Relaxed point defects in LiNb3O8 (P21/c)

Each is one defect in a periodic cell, named by the atoms that it adds and removes. Nearby atoms may have rearranged, and its site needn't be the most stable one. Unless it was free, the lattice is the bulk crystal's, which may come from another functional.

Na in place of one Nb atom (Li8NaNb23O64, charge -4), loosely relaxed in r2SCAN:
96
Lattice="7.4916 -5.0249 0.0025 7.4916 5.0249 0.0025 2.9267 0 14.6363" pbc="T T T"
O 6.182 -2.122 0.631
O 2.433 -0.486 0.572
O 9.961 -0.486 0.574
O 6.168 2.911 0.632
Nb 5.288 1.315 1.105
Nb 12.849 1.27 1.097
Li 8.969 1.212 1.231
Li 8.95 -3.813 1.258
O 14.575 0.339 1.429
O 7.086 0.361 1.357
O 3.543 2.139 1.426
O 11.075 2.11 1.437
O 8.571 -2.035 2.246
O 4.732 -0.384 2.235
O 12.224 -0.384 2.273
O 8.591 2.951 2.27
Nb 6.902 -1.23 2.417
Nb 3.072 -1.351 2.49
Nb 10.546 -1.283 2.487
Nb 6.892 3.697 2.483
O 5.853 -2.86 3.089
O 2.102 0.34 3.115
O 9.569 0.344 3.135
O 5.858 2.123 3.087
O 10.606 -2.159 4.143
O 14.39 -0.434 4.148
O 6.871 -0.314 4.08
O 10.643 2.904 4.159
Nb 9.62 -3.845 4.825
O 7.953 -3.052 4.895
Nb 9.681 1.116 4.911
O 4.123 0.449 5.043
O 11.681 0.526 4.954
Nb 13.343 1.414 4.976
Nb 5.863 1.125 5.115
O 8.003 2.135 5.075
O 5.596 2.964 5.795
O 5.431 -2.136 5.872
O 9.422 -0.318 5.948
O 9.124 4.632 5.878
Li 11.238 -1.225 6.034
Li 3.718 -1.229 6.098
Na 7.51 -1.275 6.177
Nb 7.372 3.758 6.2
O 14.028 0.403 6.628
O 10.23 -3.005 6.726
O 6.407 0.553 6.726
O 10.269 2.116 6.759
O 7.628 3.047 7.929
O 3.875 -0.364 8.029
O 11.428 -0.361 8.006
O 7.655 -2.202 8.104
Nb 10.462 -3.751 8.39
Li 14.107 1.245 8.44
Nb 10.494 1.255 8.364
Li 6.672 1.279 8.478
O 8.791 -4.656 8.806
O 12.298 -2.864 8.763
O 8.786 0.4 8.765
O 12.29 2.164 8.783
Nb 8.212 -1.309 9.544
O 9.995 -2.122 9.616
O 6.262 -0.422 9.64
O 13.766 -0.439 9.624
O 9.929 2.885 9.597
Nb 4.607 -1.222 9.737
Nb 12.1 -1.246 9.742
Nb 8.241 3.784 9.79
O 3.558 0.399 10.49
O 11.057 0.395 10.469
O 7.292 2.155 10.501
O 7.3 -2.84 10.606
O 12.069 -2.121 11.507
O 8.294 -0.38 11.487
O 15.804 -0.359 11.476
O 12.045 2.906 11.499
Nb 7.415 1.143 12.134
Nb 10.995 1.242 12.247
Nb 14.857 1.291 12.228
Nb 11.01 -3.758 12.264
O 9.339 2.058 12.349
O 9.344 -2.976 12.385
O 5.65 0.369 12.377
O 13.164 0.374 12.38
O 6.83 -2.136 13.243
O 14.347 -2.137 13.186
O 3.293 -0.373 13.202
O 10.814 -0.378 13.189
Li 8.95 -1.214 13.456
Li 8.904 3.763 13.457
Nb 5.114 -1.274 13.574
Nb 12.696 -1.306 13.56
O 11.728 -2.91 13.972
O 7.945 0.52 14.04
O 11.715 2.111 13.966
O 15.469 0.479 14.055

Na in place of one Nb atom (Li8NaNb23O64, charge -2), loosely relaxed in r2SCAN:
96
Lattice="7.4916 -5.0249 0.0025 7.4916 5.0249 0.0025 2.9267 0 14.6363" pbc="T T T"
O 6.199 -2.121 0.645
O 2.46 -0.478 0.59
O 9.968 -0.504 0.584
O 6.181 2.878 0.671
Nb 5.263 1.258 1.027
Nb 12.761 1.286 1.093
Li 8.996 -3.802 1.194
Li 8.952 1.219 1.196
O 7.073 0.356 1.434
O 14.604 0.376 1.442
O 3.556 2.123 1.424
O 11.065 2.137 1.429
O 8.59 -2.083 2.262
O 4.744 -0.359 2.274
O 12.248 -0.373 2.253
O 8.589 2.948 2.258
Nb 6.918 -1.319 2.354
Nb 10.565 -1.265 2.433
Nb 6.938 3.779 2.397
Nb 3.053 -1.307 2.527
O 5.853 -2.896 3.109
O 2.058 0.328 3.15
O 9.57 0.312 3.119
O 5.781 2.168 3.102
O 10.64 -2.162 4.131
O 6.886 -0.406 4.141
O 10.633 2.857 4.141
O 14.322 -0.577 4.198
Nb 5.783 1.059 4.658
Nb 9.623 -3.735 4.817
O 7.914 -3.103 4.93
O 4.118 0.359 4.903
Nb 9.663 1.063 4.909
O 11.645 0.44 4.982
Nb 13.307 1.332 4.991
O 7.981 2.093 5.021
O 5.42 -2.206 5.896
O 9.333 -0.367 5.932
O 9.228 4.648 5.898
Li 3.696 -1.275 6.104
O 5.679 2.579 6.092
Na 7.398 -1.241 6.216
Li 11.115 -1.204 6.177
Nb 7.592 3.74 6.166
O 14.005 0.257 6.586
O 10.287 -3.02 6.685
O 6.066 1.242 6.65
O 10.218 2.085 6.731
O 7.718 3.068 7.908
O 3.906 -0.362 8.011
O 11.403 -0.34 8.018
O 7.629 -2.211 8.089
Li 14.035 1.236 8.347
Nb 10.527 -3.748 8.383
Nb 10.456 1.279 8.38
Li 6.669 1.421 8.642
O 8.756 0.4 8.725
O 8.827 -4.621 8.798
O 12.294 -2.833 8.808
O 12.276 2.169 8.769
Nb 8.216 -1.324 9.527
O 9.99 -2.115 9.603
O 6.259 -0.395 9.593
O 13.783 -0.431 9.602
O 9.933 2.901 9.602
Nb 4.625 -1.232 9.749
Nb 12.096 -1.194 9.764
Nb 8.267 3.86 9.787
O 3.565 0.399 10.477
O 11.043 0.415 10.477
O 7.29 2.18 10.455
O 7.277 -2.817 10.607
O 12.072 -2.103 11.514
O 8.293 -0.368 11.453
O 15.819 -0.346 11.493
O 12.063 2.911 11.508
Nb 7.413 1.168 12.058
Nb 14.858 1.316 12.217
Nb 11.015 -3.761 12.25
Nb 10.997 1.26 12.264
O 9.345 -2.979 12.385
O 5.662 0.375 12.367
O 13.178 0.373 12.376
O 9.328 2.057 12.351
O 14.361 -2.153 13.191
O 3.312 -0.362 13.212
O 10.825 -0.36 13.205
O 6.848 -2.136 13.263
Li 8.978 -1.222 13.38
Li 8.895 3.755 13.425
Nb 12.709 -1.312 13.535
Nb 5.135 -1.254 13.576
O 11.736 -2.901 13.962
O 7.956 0.479 14.007
O 11.725 2.133 13.971
O 15.467 0.471 14.078

Na in place of one Nb atom (Li8NaNb23O64, atomic moments summing to 1.7 μB), loosely relaxed in r2SCAN:
96
Lattice="7.4916 -5.0249 0.0025 7.4916 5.0249 0.0025 2.9267 0 14.6363" pbc="T T T"
O 6.208 -2.154 0.532
O 2.498 -0.527 0.587
O 10.004 -0.497 0.625
O 6.086 2.838 0.735
Li 8.951 -3.993 1.029
O 7.328 0.635 1.139
Nb 4.948 1.345 1.133
Li 9.359 1.393 1.092
Nb 12.916 1.364 1.075
O 7.762 -0.526 1.229
O 10.764 -2.855 1.414
O 14.626 0.275 1.419
O 11.108 2.138 1.464
O 12.31 -0.499 2.321
O 4.689 -0.29 2.276
O 8.623 2.921 2.265
Nb 6.94 3.686 2.425
Nb 3.08 -1.338 2.526
Nb 10.628 -1.13 2.511
Na 6.578 -1.4 2.799
O 5.713 -3.259 3.135
O 5.843 2.027 3.097
O 2.036 0.323 3.157
O 9.51 0.328 3.154
O 10.51 -2.19 4.052
O 14.348 -0.474 4.187
O 10.617 2.807 4.177
O 6.999 -0.21 4.438
Nb 9.587 -3.849 4.856
Nb 9.576 1.12 4.942
Nb 5.8 1.199 4.932
Nb 13.248 1.167 4.905
O 7.946 -2.882 4.983
O 4.114 0.443 5.006
O 11.564 0.376 5.053
O 7.996 2.169 5.083
O 5.594 -2.173 5.847
O 5.627 2.866 5.913
O 9.128 4.632 5.893
O 9.158 -0.419 5.982
Li 3.703 -1.309 6.105
Li 11.256 -1.299 6.206
Nb 7.306 -1.203 6.26
Nb 7.395 3.756 6.3
O 10.255 -3.02 6.707
O 14.02 0.367 6.67
O 10.235 1.995 6.733
O 6.441 0.38 6.803
O 7.659 -2.014 7.946
O 3.89 -0.404 8.002
O 11.402 -0.398 8.032
O 7.682 2.978 7.962
Nb 10.524 -3.78 8.375
Nb 10.483 1.226 8.413
Li 14.166 1.278 8.515
Li 6.682 1.276 8.581
O 8.794 -4.644 8.779
O 12.304 -2.881 8.775
O 8.795 0.365 8.82
O 12.3 2.136 8.76
O 9.96 -2.156 9.605
O 6.294 -0.477 9.647
O 13.803 -0.475 9.627
O 9.951 2.867 9.615
Nb 4.631 -1.263 9.731
Nb 8.265 -1.28 9.782
Nb 12.132 -1.243 9.75
Nb 8.298 3.832 9.793
O 7.327 -2.9 10.525
O 3.571 0.372 10.463
O 11.078 0.377 10.483
O 7.309 2.151 10.513
O 12.092 -2.133 11.52
O 8.341 -0.38 11.494
O 15.85 -0.386 11.499
O 12.072 2.89 11.499
Nb 11.024 -3.776 12.215
Nb 7.411 1.26 12.152
Nb 11.03 1.258 12.242
Nb 14.886 1.257 12.239
O 9.366 -2.99 12.342
O 13.196 0.343 12.373
O 5.706 0.374 12.368
O 9.352 2.023 12.394
O 14.363 -2.159 13.223
O 6.876 -2.137 13.184
O 3.353 -0.367 13.215
O 10.857 -0.377 13.206
Li 8.958 -1.231 13.406
Nb 5.172 -1.263 13.545
Li 8.962 3.776 13.518
Nb 12.67 -1.307 13.558
O 11.741 -2.906 13.967
O 11.782 2.112 13.952
O 7.937 0.5 14.119
O 15.46 0.471 14.06

Na in place of one Nb atom (Li8NaNb23O64, charge +2, atomic moments summing to 1.7 μB), loosely relaxed in r2SCAN:
96
Lattice="7.4916 -5.0249 0.0025 7.4916 5.0249 0.0025 2.9267 0 14.6363" pbc="T T T"
O 2.473 -0.502 0.557
O 9.934 -0.449 0.605
O 6.172 2.881 0.568
O 6.185 -2.084 0.682
Nb 5.22 1.223 1.048
Nb 12.777 1.326 1.031
Li 8.907 1.249 1.079
Li 9.004 -3.749 1.169
O 7.059 0.4 1.4
O 14.616 0.41 1.388
O 11.072 2.144 1.436
O 3.563 2.168 1.435
Nb 6.924 3.73 2.138
O 12.261 -0.331 2.237
O 8.593 2.948 2.213
O 8.607 -1.99 2.298
O 4.724 -0.342 2.27
Nb 6.939 -1.21 2.44
Nb 3.048 -1.303 2.466
Nb 10.571 -1.246 2.48
O 5.792 2.195 3.043
O 2.083 0.376 3.118
O 5.882 -2.831 3.156
O 9.659 0.359 3.286
O 14.369 -0.555 4.067
O 6.877 -0.271 4.127
O 10.624 -2.095 4.186
O 10.642 2.974 4.178
Nb 13.598 1.015 4.708
Nb 5.834 1.305 4.708
Nb 9.632 -3.766 4.79
Nb 9.793 1.257 4.946
O 7.906 -2.989 4.972
O 4.158 0.565 5.016
O 11.816 0.665 5.013
O 7.996 2.073 5.101
O 9.151 4.652 5.818
O 5.701 2.798 5.913
Li 11.368 -1.284 6.146
Li 3.501 -1.083 6.111
O 9.57 -0.021 6.296
Nb 7.507 3.678 6.28
O 5.794 -1.01 6.42
O 14.099 0.354 6.564
Na 8.131 -1.575 6.685
O 6.321 0.112 6.74
O 10.097 -2.967 6.759
O 10.451 2.238 6.764
O 7.736 2.887 7.927
O 3.862 -0.4 8.018
O 11.49 -0.447 7.959
O 5.765 -2.357 8.144
Nb 10.276 0.993 8.146
Nb 10.462 -3.759 8.401
Li 14.28 0.959 8.521
O 8.756 -4.692 8.737
O 8.582 0.116 8.689
O 12.279 -2.905 8.754
Li 6.699 1.277 8.767
O 12.305 1.877 8.852
O 9.95 2.72 9.485
O 9.881 -2.174 9.558
Nb 4.657 -1.243 9.643
O 13.841 -0.569 9.617
Nb 12.135 -1.252 9.724
O 6.352 -0.466 9.811
Nb 8.367 3.734 9.802
Nb 8.278 -1.201 10.105
O 7.313 -2.893 10.411
O 3.609 0.328 10.445
O 10.958 0.336 10.353
O 7.326 2.117 10.475
O 12.039 2.88 11.405
O 12.059 -2.144 11.478
O 15.885 -0.372 11.462
O 8.456 -0.299 11.664
Nb 10.957 1.304 12.115
Nb 10.994 -3.754 12.2
Nb 14.834 1.253 12.15
Nb 7.297 1.409 12.234
O 9.334 -2.947 12.259
O 13.162 0.352 12.286
O 9.318 2.107 12.33
O 5.683 0.396 12.372
O 6.837 -2.155 13.106
O 14.321 -2.06 13.199
O 3.337 -0.35 13.186
O 10.815 -0.312 13.167
Li 8.974 3.835 13.374
Nb 5.132 -1.265 13.534
Li 8.976 -1.204 13.468
Nb 12.538 -1.212 13.582
O 11.704 -2.868 13.94
O 11.717 2.124 13.861
O 7.899 0.488 14.024
O 15.461 0.534 13.997

Na in place of one Nb atom (Li8NaNb23O64, charge +4), loosely relaxed in r2SCAN:
96
Lattice="7.4916 -5.0249 0.0025 7.4916 5.0249 0.0025 2.9267 0 14.6363" pbc="T T T"
O 2.501 -0.501 0.569
O 9.953 -0.44 0.633
O 6.195 2.831 0.576
O 6.22 -2.139 0.674
Nb 5.222 1.197 1.045
Nb 12.778 1.255 1.043
Li 8.908 1.243 1.084
Li 9.02 -3.793 1.205
O 14.625 0.35 1.418
O 7.083 0.359 1.448
O 11.098 2.121 1.437
O 3.581 2.153 1.441
O 8.639 2.902 2.218
Nb 6.961 3.657 2.155
O 8.632 -2.045 2.309
O 4.756 -0.365 2.281
O 12.284 -0.354 2.281
Nb 6.95 -1.305 2.352
Nb 3.079 -1.33 2.466
Nb 10.593 -1.252 2.466
O 5.883 -2.9 3.146
O 2.095 0.337 3.125
O 5.81 2.151 3.058
O 9.653 0.307 3.32
O 14.374 -0.703 4.112
O 10.661 -2.102 4.196
O 6.83 -0.469 4.213
O 10.681 2.955 4.188
Nb 5.837 1.081 4.631
Nb 9.663 -3.717 4.742
Nb 13.616 0.915 4.657
O 7.891 -3.087 4.921
Nb 9.84 1.272 4.938
O 4.141 0.457 4.975
O 11.834 0.651 5.071
O 7.992 2.034 5.073
O 1.734 -0.326 5.87
Na 7.912 -1.194 6.068
O 5.671 2.634 6.119
Li 11.251 -1.22 6.231
Li 3.534 -1.048 6.171
O 9.629 0.01 6.326
Nb 7.707 3.659 6.252
O 14.105 0.22 6.538
O 10.111 -2.915 6.695
O 6.032 1.358 6.669
O 10.309 2.321 6.77
O 5.476 -2.362 7.413
O 6.789 -2.348 7.537
O 3.871 -0.323 8.009
O 11.523 -0.319 7.987
O 7.786 2.973 7.96
Nb 10.23 1.057 8.161
Nb 10.422 -3.671 8.349
O 12.392 2.084 8.543
Li 14.373 0.933 8.558
O 8.533 0.28 8.671
Li 6.619 1.375 8.672
O 8.782 -4.668 8.779
O 12.194 -2.82 8.815
O 9.797 -2.083 9.491
O 6.218 -0.622 9.53
O 10.027 2.826 9.505
O 13.84 -0.544 9.661
Nb 12.113 -1.177 9.777
Nb 4.411 -1.075 9.814
Nb 8.339 3.753 9.839
Nb 8.149 -1.187 9.949
O 10.984 0.442 10.343
O 7.29 -2.921 10.422
O 3.535 0.454 10.495
O 7.314 2.11 10.46
O 12.036 2.866 11.398
O 12.024 -2.097 11.513
O 15.873 -0.367 11.489
O 8.365 -0.339 11.534
Nb 14.827 1.281 12.149
Nb 10.95 1.279 12.17
Nb 7.3 1.391 12.22
Nb 10.986 -3.668 12.349
O 9.304 -2.942 12.344
O 5.681 0.372 12.314
O 13.145 0.363 12.316
O 9.302 2.083 12.312
O 6.838 -2.151 13.129
O 14.306 -2.08 13.199
O 3.344 -0.343 13.186
O 10.799 -0.331 13.189
Li 8.925 -1.221 13.436
Li 8.984 3.822 13.385
Nb 5.145 -1.251 13.549
Nb 12.586 -1.175 13.592
O 11.715 2.142 13.87
O 11.725 -2.846 13.999
O 7.92 0.471 14.004
O 15.44 0.491 14.019

Na in place of one Nb atom (Li8NaNb23O64, charge -3, atomic moments summing to 0.8 μB), loosely relaxed in r2SCAN:
96
Lattice="7.4916 -5.0249 0.0025 7.4916 5.0249 0.0025 2.9267 0 14.6363" pbc="T T T"
O 2.443 -0.482 0.586
O 9.964 -0.501 0.586
O 6.192 -2.124 0.652
O 6.175 2.891 0.663
Nb 5.274 1.278 1.071
Nb 12.805 1.279 1.107
Li 8.973 -3.813 1.244
Li 8.964 1.207 1.217
O 7.08 0.352 1.403
O 3.553 2.127 1.437
O 11.071 2.121 1.442
O 14.585 0.348 1.45
O 4.733 -0.38 2.249
O 8.578 -2.065 2.262
O 12.233 -0.384 2.271
O 8.594 2.944 2.27
Nb 6.911 -1.275 2.404
Nb 6.919 3.731 2.445
Nb 3.062 -1.331 2.517
Nb 10.553 -1.271 2.462
O 5.853 -2.88 3.112
O 2.065 0.331 3.136
O 9.571 0.326 3.131
O 5.836 2.133 3.109
O 10.622 -2.162 4.142
O 6.873 -0.354 4.118
O 14.343 -0.502 4.182
O 10.651 2.879 4.157
Nb 9.61 -3.775 4.816
O 7.926 -3.058 4.92
O 4.107 0.393 4.948
Nb 5.792 1.117 4.861
Nb 9.68 1.085 4.918
O 11.668 0.481 4.981
Nb 13.327 1.38 5.007
O 8.026 2.138 5.043
O 5.61 2.865 5.838
O 5.423 -2.157 5.9
O 9.379 -0.349 5.943
O 9.167 4.65 5.891
Li 3.7 -1.253 6.107
Li 11.216 -1.226 6.09
Na 7.431 -1.208 6.217
Nb 7.495 3.744 6.188
O 14.032 0.343 6.615
O 10.267 -3.026 6.701
O 6.309 0.794 6.682
O 10.25 2.098 6.756
O 7.667 3.057 7.923
O 3.891 -0.371 8.025
O 11.421 -0.355 8.018
O 7.647 -2.199 8.095
Nb 10.498 -3.755 8.386
Li 14.072 1.241 8.391
Nb 10.48 1.262 8.382
Li 6.671 1.331 8.526
O 8.813 -4.644 8.806
O 12.304 -2.855 8.776
O 8.778 0.395 8.755
O 12.289 2.162 8.786
Nb 8.22 -1.323 9.543
O 9.999 -2.127 9.61
O 6.265 -0.416 9.626
O 13.778 -0.442 9.621
O 9.931 2.888 9.605
Nb 4.619 -1.23 9.75
Nb 12.103 -1.228 9.752
Nb 8.257 3.823 9.8
O 3.565 0.397 10.488
O 11.057 0.398 10.479
O 7.295 2.164 10.485
O 7.294 -2.838 10.608
O 12.074 -2.117 11.514
O 8.297 -0.379 11.477
O 15.815 -0.354 11.493
O 12.053 2.904 11.51
Nb 7.415 1.151 12.096
Nb 14.859 1.306 12.233
Nb 11.013 -3.762 12.26
Nb 10.998 1.247 12.26
O 9.347 -2.978 12.392
O 5.657 0.369 12.378
O 13.177 0.37 12.386
O 9.335 2.053 12.357
O 14.357 -2.15 13.195
O 3.301 -0.37 13.212
O 10.823 -0.373 13.204
O 6.838 -2.136 13.257
Li 8.975 -1.223 13.438
Li 8.899 3.753 13.452
Nb 5.119 -1.266 13.583
Nb 12.705 -1.314 13.551
O 11.734 -2.909 13.971
O 7.952 0.497 14.031
O 11.721 2.117 13.975
O 15.472 0.476 14.078

Na in place of one Nb atom (Li8NaNb23O64, charge -1, atomic moments summing to 0.9 μB), loosely relaxed in r2SCAN:
96
Lattice="7.4916 -5.0249 0.0025 7.4916 5.0249 0.0025 2.9267 0 14.6363" pbc="T T T"
O 2.486 -0.517 0.556
O 9.933 -0.456 0.618
O 6.207 2.936 0.635
O 6.192 -2.11 0.664
Nb 12.844 1.268 1.047
Nb 5.284 1.315 1.137
Li 8.969 -3.799 1.247
Li 8.969 1.253 1.163
O 7.117 0.393 1.378
O 14.575 0.369 1.453
O 11.1 2.124 1.45
O 3.573 2.173 1.46
O 8.609 -2.004 2.282
O 4.763 -0.354 2.255
O 12.228 -0.34 2.28
O 8.629 2.953 2.27
Nb 6.945 -1.194 2.419
Nb 6.921 3.663 2.379
Nb 3.106 -1.319 2.456
Nb 10.568 -1.265 2.537
O 2.127 0.363 3.095
O 5.89 2.158 3.096
O 5.873 -2.814 3.151
O 9.626 0.358 3.3
O 14.415 -0.407 4.139
O 6.898 -0.323 4.111
O 10.634 -2.1 4.213
O 10.702 2.967 4.178
Nb 9.664 -3.848 4.816
Nb 13.538 1.201 4.801
O 8 -2.994 4.927
Nb 9.779 1.31 4.948
O 11.793 0.643 4.989
O 4.144 0.515 5.082
Nb 5.918 1.139 5.119
O 8.044 2.167 5.056
O 5.659 2.981 5.813
O 9.152 4.647 5.849
O 5.58 -2.173 6.108
Li 11.322 -1.244 6.099
Li 3.708 -1.119 6.102
Na 7.867 -1.18 6.194
O 9.627 0.037 6.327
Nb 7.419 3.743 6.265
O 14.106 0.405 6.626
O 6.481 0.537 6.706
O 10.136 -2.961 6.774
O 10.379 2.316 6.754
O 6.15 -2.081 7.339
O 7.645 2.959 7.941
O 3.881 -0.399 8.001
O 11.483 -0.445 7.999
Nb 10.349 1.084 8.155
Nb 10.448 -3.774 8.394
Li 14.004 1.104 8.477
Li 6.686 1.188 8.5
O 8.758 -4.687 8.76
O 12.258 -2.913 8.799
O 8.656 0.235 8.769
O 12.149 1.951 8.828
O 9.883 2.75 9.505
O 9.861 -2.177 9.57
Nb 4.595 -1.352 9.594
O 6.342 -0.649 9.615
O 13.782 -0.516 9.639
Nb 12.101 -1.263 9.741
Nb 8.285 3.737 9.773
Nb 8.271 -1.166 10.04
O 7.312 -2.912 10.414
O 3.578 0.299 10.463
O 10.941 0.283 10.471
O 7.295 2.101 10.51
O 12.019 2.87 11.435
O 12.048 -2.158 11.508
O 15.835 -0.394 11.46
O 8.392 -0.35 11.66
Nb 14.833 1.242 12.135
Nb 11.005 -3.789 12.179
Nb 10.978 1.288 12.156
O 9.339 -2.993 12.277
O 13.153 0.355 12.327
Nb 7.314 1.406 12.28
O 5.702 0.37 12.359
O 9.323 2.083 12.353
O 6.841 -2.165 13.121
O 14.307 -2.056 13.214
O 3.343 -0.369 13.201
O 10.798 -0.336 13.214
Nb 5.138 -1.282 13.541
Li 8.933 -1.194 13.504
Li 9.006 3.827 13.462
Nb 12.515 -1.236 13.618
O 11.732 2.111 13.91
O 11.714 -2.905 13.966
O 15.473 0.517 13.999
O 7.938 0.555 14.082

Na in place of one Nb atom (Li8NaNb23O64, charge +1, atomic moments summing to 0.9 μB), loosely relaxed in r2SCAN:
96
Lattice="7.4916 -5.0249 0.0025 7.4916 5.0249 0.0025 2.9267 0 14.6363" pbc="T T T"
O 2.481 -0.507 0.57
O 9.945 -0.453 0.618
O 6.196 2.912 0.637
O 6.186 -2.096 0.694
Nb 12.783 1.306 1.049
Nb 5.278 1.248 1.066
Li 8.945 1.255 1.144
Li 9.004 -3.77 1.194
O 7.088 0.4 1.398
O 14.616 0.416 1.439
O 11.077 2.141 1.456
O 3.597 2.167 1.462
O 8.627 -1.997 2.289
O 4.751 -0.339 2.276
O 12.263 -0.331 2.262
O 8.599 2.973 2.272
Nb 6.932 3.758 2.261
Nb 6.958 -1.219 2.439
Nb 3.08 -1.292 2.476
Nb 10.585 -1.259 2.492
O 2.119 0.383 3.109
O 5.832 2.184 3.104
O 5.896 -2.811 3.205
O 9.669 0.363 3.284
O 14.361 -0.471 4.146
O 6.915 -0.278 4.104
O 10.662 -2.078 4.206
O 10.65 2.985 4.191
Nb 9.688 -3.768 4.79
Nb 13.605 1.143 4.837
Nb 5.879 1.284 4.786
O 8.012 -2.965 4.916
Nb 9.794 1.264 4.944
O 4.187 0.562 5.029
O 11.833 0.737 5.04
O 7.99 2.056 5.126
O 9.16 4.672 5.832
O 5.716 2.799 5.95
Li 3.465 -1.063 6.116
Li 11.386 -1.287 6.207
O 5.572 -1.114 6.285
O 9.685 -0.006 6.294
Nb 7.53 3.687 6.306
O 6.126 -2.31 6.568
Na 8.226 -1.491 6.625
O 6.358 -0.054 6.647
O 14.124 0.319 6.648
O 10.126 -2.962 6.78
O 10.316 2.317 6.766
O 3.85 -0.398 8.026
O 11.525 -0.417 8.018
O 7.69 2.896 7.966
Nb 10.369 1.102 8.175
Nb 10.462 -3.777 8.42
Li 13.912 1.041 8.516
O 8.673 0.205 8.731
Li 6.663 1.242 8.707
O 12.191 2.037 8.739
O 12.262 -2.917 8.804
O 16.244 0.328 8.765
O 6.331 -0.683 9.494
O 9.905 2.758 9.546
O 9.858 -2.163 9.567
Nb 4.568 -1.358 9.655
O 13.799 -0.537 9.662
Nb 12.105 -1.258 9.761
Nb 8.305 3.765 9.812
Nb 8.251 -1.182 10.037
O 7.299 -2.917 10.416
O 3.546 0.323 10.47
O 10.968 0.313 10.454
O 7.29 2.089 10.492
O 12.038 -2.16 11.518
O 15.843 -0.394 11.499
O 12.024 2.862 11.453
O 8.377 -0.341 11.63
Nb 14.822 1.26 12.15
Nb 10.983 -3.782 12.203
Nb 10.959 1.276 12.181
O 9.322 -2.98 12.295
O 13.151 0.349 12.334
O 5.687 0.354 12.334
Nb 7.292 1.402 12.251
O 9.306 2.071 12.358
O 6.836 -2.162 13.134
O 14.312 -2.072 13.222
O 3.335 -0.368 13.214
O 10.791 -0.345 13.217
Li 8.97 3.827 13.424
Li 8.94 -1.227 13.48
Nb 5.126 -1.276 13.554
Nb 12.526 -1.238 13.613
O 11.723 2.115 13.915
O 11.72 -2.902 13.969
O 7.91 0.494 14.048
O 15.455 0.524 14.025

Na in place of one Nb atom (Li8NaNb23O64, charge +3, atomic moments summing to 0.9 μB), loosely relaxed in r2SCAN:
96
Lattice="7.4916 -5.0249 0.0025 7.4916 5.0249 0.0025 2.9267 0 14.6363" pbc="T T T"
O 2.5 -0.496 0.558
O 9.945 -0.448 0.631
O 6.186 2.833 0.575
O 6.215 -2.137 0.677
Nb 12.775 1.259 1.05
Nb 5.214 1.2 1.054
Li 8.906 1.235 1.087
Li 9.008 -3.797 1.208
O 14.615 0.341 1.415
O 3.572 2.149 1.44
O 11.09 2.121 1.432
O 7.076 0.358 1.451
O 8.634 2.898 2.205
Nb 6.953 3.648 2.161
O 8.623 -2.045 2.309
O 4.749 -0.37 2.276
O 12.271 -0.36 2.276
Nb 6.941 -1.302 2.368
Nb 3.069 -1.33 2.468
Nb 10.583 -1.258 2.486
O 5.883 -2.902 3.145
O 2.07 0.333 3.106
O 5.81 2.149 3.065
O 9.651 0.303 3.319
O 14.365 -0.692 4.102
O 10.654 -2.123 4.198
O 6.826 -0.46 4.217
O 10.689 2.951 4.176
Nb 9.647 -3.756 4.749
Nb 13.612 0.915 4.678
Nb 5.806 1.078 4.664
O 7.889 -3.083 4.921
Nb 9.833 1.275 4.946
O 4.112 0.43 4.952
O 8.036 2.07 5.044
O 11.83 0.653 5.059
O 1.72 -0.342 5.857
Na 7.938 -1.193 6.045
O 5.712 2.645 6.078
Li 11.274 -1.248 6.231
Li 3.519 -1.044 6.177
O 9.64 0.008 6.326
Nb 7.665 3.647 6.259
O 14.106 0.22 6.528
O 6.061 1.311 6.639
O 10.11 -2.929 6.699
O 10.341 2.313 6.766
O 5.516 -2.332 7.406
O 6.827 -2.313 7.567
O 11.524 -0.352 7.995
O 3.857 -0.322 8.022
O 7.782 2.975 7.971
Nb 10.271 1.054 8.158
Nb 10.421 -3.682 8.354
Li 14.352 0.943 8.558
Li 6.625 1.374 8.623
O 12.4 2.13 8.568
O 8.567 0.289 8.686
O 8.763 -4.66 8.781
O 12.197 -2.833 8.82
O 9.79 -2.091 9.503
O 6.231 -0.579 9.548
O 10.023 2.826 9.511
O 13.838 -0.539 9.667
Nb 12.118 -1.183 9.768
Nb 4.44 -1.081 9.8
Nb 8.351 3.759 9.828
Nb 8.157 -1.17 9.951
O 10.996 0.441 10.349
O 7.285 -2.904 10.433
O 3.527 0.444 10.495
O 7.314 2.118 10.464
O 12.036 2.871 11.4
O 12.019 -2.097 11.515
O 15.868 -0.362 11.492
O 8.376 -0.332 11.544
Nb 14.828 1.277 12.145
Nb 10.953 1.282 12.169
Nb 7.303 1.396 12.217
Nb 10.982 -3.674 12.332
O 9.304 -2.94 12.348
O 5.683 0.376 12.314
O 13.143 0.366 12.32
O 9.306 2.088 12.315
O 6.839 -2.149 13.133
O 14.305 -2.076 13.199
O 3.343 -0.343 13.184
O 10.796 -0.328 13.19
Li 8.922 -1.219 13.442
Li 8.981 3.829 13.389
Nb 5.147 -1.251 13.544
Nb 12.579 -1.183 13.594
O 11.715 2.142 13.872
O 11.723 -2.852 13.995
O 7.92 0.477 14.007
O 15.438 0.497 14.022
